Relaxed point defects in K2Te3 (Cmc21)

Each is one defect in a periodic cell, named by the atoms that it adds and removes. Nearby atoms may have rearranged, and its site needn't be the most stable one. Unless it was free, the lattice is the bulk crystal's, which may come from another functional.

Te in place of one K atom (K19Te31, charge -3), relaxed in r2SCAN+rVV10:
50
Lattice="0 -10.9224 0 -8.4082 0 8.0426 -12.6123 -5.4612 -8.0426" pbc="T T T"
Te -12.633 -16.072 -7.681
Te -12.507 -8.833 -6.952
K -12.598 -12.318 -6.548
Te -10.406 -9.476 -5.163
Te -14.685 -9.33 -5.224
Te -10.429 -14.713 -5.086
Te -14.787 -14.549 -5.066
K -12.637 -6.477 -4.329
K -8.338 -11.956 -4
K -16.836 -11.798 -3.945
Te -12.74 -13.289 -2.911
Te -16.888 -7.993 -2.943
Te -8.45 -7.906 -2.949
K -12.622 -9.855 -2.359
K -16.877 -15.353 -2.277
K -4.101 -9.923 -2.3
K -8.297 -4.37 -2.243
Te -18.937 -12.6 -1.272
Te -14.698 -7.159 -1.27
Te -10.568 -7.065 -1.269
Te -2.224 -6.998 -1.292
Te -10.519 -12.636 -1.154
Te -6.228 -12.57 -1.166
Te -6.292 -7.176 -1.186
Te -14.766 -12.551 -1.07
Te -19.024 -6.701 -0.954
Te -1.926 -1.378 -0.896
K -8.418 -9.986 -0.008
K -16.935 -9.905 -0.029
K -12.733 -4.482 0.015
K -4.159 -4.425 0.056
Te -12.668 -8.481 0.996
Te -16.889 -14.032 1.056
Te -4.22 -8.429 1.105
Te -8.408 -2.911 1.117
K -8.402 -6.455 1.701
K -12.546 -11.968 1.801
K -16.771 -6.495 1.751
K -4.12 -1.018 1.852
Te -14.727 -9.268 2.783
Te -10.517 -9.158 2.756
Te -6.37 -9.21 2.786
Te -10.523 -3.822 2.805
Te -6.249 -3.707 2.836
Te -14.674 -3.574 2.92
K -12.706 -6.378 3.99
K -8.422 -11.678 4.254
Te -8.483 -7.74 5.103
Te -12.575 -2.634 5.127
K -8.364 -4.251 5.745

Te in place of one K atom (K19Te31, charge +2, atomic moments summing to 0.6 μB), relaxed in r2SCAN+rVV10:
50
Lattice="0 -10.9224 0 -8.4082 0 8.0426 -12.6123 -5.4612 -8.0426" pbc="T T T"
Te -12.648 -12.816 -6.888
Te -12.562 -8.563 -6.854
Te -14.608 -14.471 -5.371
Te -10.687 -14.452 -5.34
Te -14.688 -9.259 -5.191
Te -10.421 -9.166 -5.135
K -16.758 -11.802 -4.029
K -8.426 -11.816 -3.958
K -12.582 -6.35 -3.965
Te -16.712 -7.916 -2.966
Te -8.454 -7.882 -2.95
Te -12.638 -13.36 -2.741
K -12.545 -9.858 -2.34
K -4.248 -9.912 -2.295
K -16.784 -15.372 -2.205
K -8.417 -4.371 -2.186
Te -6.352 -12.557 -1.151
Te -18.834 -7.226 -1.215
Te -14.617 -7.176 -1.158
Te -10.489 -7.107 -1.154
Te -2.148 -1.844 -1.177
Te -19.032 -12.606 -1.096
Te -10.51 -12.606 -1.088
Te -14.797 -12.533 -1.115
Te -2.04 -7.156 -1.117
Te -6.269 -7.117 -1.145
K -16.846 -9.92 0.063
K -8.411 -9.912 0.074
K -12.619 -4.539 0.138
K -4.226 -4.483 0.066
Te -16.752 -13.805 1.019
Te -4.356 -8.348 0.975
Te -12.635 -8.442 1.1
Te -8.406 -3.007 1.158
K -16.8 -6.458 1.668
K -8.38 -6.466 1.721
K -4.159 -1.014 1.673
K -12.636 -11.967 1.779
Te -14.719 -9.213 2.835
Te -10.477 -9.188 2.925
Te -10.513 -3.806 2.884
Te -14.84 -3.729 2.903
Te -6.245 -3.709 2.869
Te -6.221 -9.217 2.962
K -12.68 -6.37 4.031
K -8.428 -11.914 4.073
Te -8.441 -7.969 4.954
Te -12.689 -2.443 5.129
K -8.37 -4.392 5.744
K -8.417 -10.364 7.858

Te in place of one K atom (K19Te31, charge -2, atomic moments summing to 0.6 μB), loosely relaxed in r2SCAN+rVV10:
50
Lattice="0 -10.9224 0 -8.4082 0 8.0426 -12.6123 -5.4612 -8.0426" pbc="T T T"
Te -12.597 -15.958 -7.799
Te -12.561 -8.668 -6.902
K -12.617 -12.196 -6.498
Te -10.48 -14.73 -5.218
Te -14.761 -14.635 -5.166
Te -14.694 -9.373 -5.192
Te -10.431 -9.43 -5.17
K -12.659 -6.455 -4.189
K -8.366 -11.959 -4.024
Te -12.628 -13.334 -2.937
Te -16.868 -7.943 -2.904
Te -8.453 -7.915 -2.925
K -16.832 -15.329 -2.322
K -12.629 -9.885 -2.327
K -4.159 -9.916 -2.333
K -8.386 -4.389 -2.294
Te -18.921 -12.571 -1.251
Te -2.203 -7.004 -1.266
Te -14.725 -12.595 -1.172
Te -10.505 -12.625 -1.186
Te -6.267 -12.608 -1.173
Te -14.707 -7.168 -1.212
Te -10.578 -7.088 -1.245
Te -6.298 -7.149 -1.196
Te -18.98 -6.753 -0.932
Te -1.964 -1.314 -0.898
K -8.399 -9.989 0.001
K -16.859 -9.95 -0.009
K -12.711 -4.474 0.046
K -4.205 -4.445 0.075
Te -16.846 -14.017 1.031
Te -12.655 -8.506 1.038
Te -4.205 -8.467 1.036
Te -8.39 -2.959 1.128
K -8.418 -6.464 1.716
K -12.572 -11.974 1.787
K -16.732 -6.497 1.78
K -4.19 -1.044 1.836
Te -14.73 -9.281 2.805
Te -10.501 -9.178 2.774
Te -6.335 -9.201 2.783
Te -10.522 -3.784 2.817
Te -6.297 -3.71 2.892
Te -14.67 -3.576 2.933
K -12.678 -6.372 3.991
K -4.233 -6.414 4.035
K -8.411 -11.723 4.216
Te -8.475 -7.731 5.114
Te -12.578 -2.605 5.157
K -8.399 -4.245 5.804

One K vacancy (K39Te60, charge -1), relaxed in r2SCAN+rVV10:
99
Lattice="-8.4082 10.9224 8.0426 -8.4082 -10.9224 -8.0426 -4.2041 -5.4612 16.0851" pbc="T T T"
Te -8.41 -7.901 -2.944
K -8.402 -4.436 -2.308
Te -10.463 -12.612 -1.212
Te -10.525 -7.165 -1.163
Te -6.292 -7.167 -1.164
Te -10.502 -1.708 -1.17
Te -6.308 -1.712 -1.169
Te -14.768 -1.65 -1.14
Te -2.048 -1.65 -1.141
K -8.401 -9.94 0.003
K -12.611 -4.525 0.057
K -4.193 -4.531 0.051
Te -12.606 -8.486 1.108
Te -8.408 -3.02 1.102
K -8.405 -6.502 1.732
K -12.642 -1.04 1.729
K -4.167 -1.042 1.729
Te -10.467 -9.235 2.835
Te -14.699 -3.791 2.832
Te -10.526 -3.766 2.848
Te -6.281 -3.763 2.839
Te -10.481 1.68 2.825
Te -6.332 1.671 2.832
Te -14.733 1.696 2.905
Te -2.083 1.699 2.898
K -16.806 -0.975 3.962
K -12.616 -6.424 4.062
K -8.415 -0.954 4.055
K -12.633 4.49 4.077
K -4.194 4.49 4.074
Te -8.405 -7.903 5.142
Te -12.625 -2.443 5.108
Te -4.191 -2.446 5.115
Te -8.408 2.975 5.121
Te -12.613 -13.402 5.28
K -12.604 -9.899 5.724
K -16.81 -4.423 5.715
K -8.399 -4.418 5.738
K -12.587 1.043 5.738
K -4.215 1.037 5.744
K -8.402 6.484 5.734
Te -14.758 -1.687 6.823
Te -10.44 -12.589 6.863
Te -14.695 -7.18 6.875
Te -10.522 -7.166 6.881
Te -6.279 -7.16 6.878
Te -10.5 -1.703 6.852
Te -6.315 -1.711 6.862
Te -10.528 3.755 6.865
Te -6.287 3.755 6.862
K -8.397 -9.97 8.089
K -12.622 -4.501 8.073
K -4.198 -4.502 8.083
K -8.399 0.937 8.074
Te -12.604 -8.591 9.145
Te -8.41 -3.053 9.146
Te -16.807 -3.047 9.13
Te -12.617 2.432 9.13
Te -8.411 7.87 9.109
K -12.609 -12.146 9.646
K -16.81 -6.531 9.798
K -8.414 -6.53 9.8
K -12.629 -1.057 9.763
K -4.197 -1.068 9.799
K -8.421 4.392 9.763
Te -14.726 -9.284 10.875
Te -10.481 -9.286 10.871
Te -18.928 -3.766 10.87
Te -14.697 -3.783 10.889
Te -10.53 -3.777 10.892
Te -6.289 -3.766 10.88
Te -14.737 1.687 10.881
Te -10.496 1.678 10.873
Te -6.322 1.676 10.89
Te -10.528 7.126 10.874
K -12.615 -6.47 12.073
K -16.802 -0.984 12.08
K -8.438 -0.971 12.081
K -12.619 4.49 12.088
Te -16.877 -7.925 13.236
Te -8.344 -7.929 13.235
Te -12.607 -2.416 13.163
Te -8.405 3.006 13.179
K -16.866 -4.413 13.824
K -8.342 -4.417 13.827
K -12.609 1.049 13.791
Te -14.73 -1.696 14.901
Te -10.486 -1.691 14.9
Te -6.377 -1.662 14.903
Te -10.529 3.76 14.911
K -12.606 -4.502 16.105
K -8.407 0.956 16.136
Te -16.876 -3.001 17.229
Te -8.358 -3.004 17.228
Te -12.606 2.451 17.229
K -12.617 -1.056 17.817
Te -10.484 1.687 18.946
Te -14.725 1.688 18.953
K -12.612 4.583 20.228
